Relaxed surfaces of RuMg2Cl6 (R-3)

Miller indices refer to the conventional cell with roughly a = 6.2 Å, c = 17.3 Å. A slab's termination, or an adsorbate's site, needn't be the most stable one. Unless it was free, the lattice is the bulk crystal's, which may come from another functional.

A (0001) slab (18 Cl, 6 Mg and 3 Ru atoms), relaxed in r2SCAN+rVV10:
27
Lattice="6.1713 0 0 -3.0856 5.3445 0 0 0 28.6714" pbc="T T F"
Cl -0.996 1.728 7.185
Cl 2.087 3.619 7.185
Cl -1.092 5.343 7.185
Ru 0 0 8.547
Mg 3.086 1.781 8.541
Mg 0 3.563 8.548
Cl 4.175 0.003 9.904
Cl 1.001 1.728 9.904
Cl 4.081 3.614 9.904
Cl -1.002 1.837 12.978
Cl 1.996 3.558 12.978
Cl -0.994 5.294 12.978
Mg 0 0 14.329
Mg 3.086 1.781 14.342
Ru 0 3.563 14.336
Cl 0.994 1.832 15.694
Cl -1.996 3.568 15.694
Cl 1.002 5.289 15.694
Cl 2.085 0.054 18.768
Cl 5.082 1.779 18.768
Cl 2.09 3.512 18.768
Mg 0 0 20.131
Ru 3.086 1.781 20.125
Mg 0 3.563 20.123
Cl 4.081 0.054 21.487
Cl 1.092 1.783 21.487
Cl 4.084 3.507 21.487
